Relaxed surfaces of Mg2HgZnS4 (I-42m)

Miller indices refer to the conventional cell with roughly a = 5.7 Å, c = 11.2 Å. A slab's termination, or an adsorbate's site, needn't be the most stable one. Unless it was free, the lattice is the bulk crystal's, which may come from another functional.

A (001) slab (6 Hg, 12 Mg, 24 S and 6 Zn atoms), relaxed in r2SCAN with the first 20 atoms held:
48
Lattice="8.0487 0 0 0 8.0487 0 0 0 31.0525" pbc="T T F"
Hg 0 0 12.738
Zn 4.024 0 12.738
Zn 0 4.024 12.738
Hg 4.024 4.024 12.738
S 4.024 1.872 14.143
S 0 2.153 14.143
S 0 5.896 14.143
S 4.024 6.177 14.143
Mg 2.012 2.012 15.526
Mg 6.037 2.012 15.526
Mg 2.012 6.037 15.526
Mg 6.037 6.037 15.526
S 1.872 0 16.909
S 6.177 0 16.909
S 2.153 4.024 16.909
S 5.896 4.024 16.909
Zn 0 0 18.315
Hg 4.024 0 18.315
Hg 0 4.024 18.315
Zn 4.024 4.024 18.315
Hg 4.024 0 8.314
Zn 0 0 8.461
S 0 2.114 8.523
S 4.024 2.312 8.502
S 4.024 5.737 8.502
S 0 5.935 8.523
Mg 2.021 2.106 9.929
Mg 6.028 2.106 9.929
Mg 2.021 5.942 9.929
Mg 6.028 5.942 9.929
S 2.144 0 11.269
S 5.905 0 11.269
S 1.881 4.024 11.392
S 6.167 4.024 11.392
S 4.024 2.162 19.6
S 4.024 5.886 19.6
S 0 1.845 19.858
S 0 6.204 19.858
Mg 2.16 2.005 21.118
Mg 5.889 2.005 21.118
Mg 2.16 6.044 21.118
Mg 5.889 6.044 21.118
S 2.963 0 22.379
S 5.086 0 22.379
S 2.12 4.024 22.523
S 5.929 4.024 22.523
Zn 0 4.024 22.553
Hg 4.024 4.024 25.802
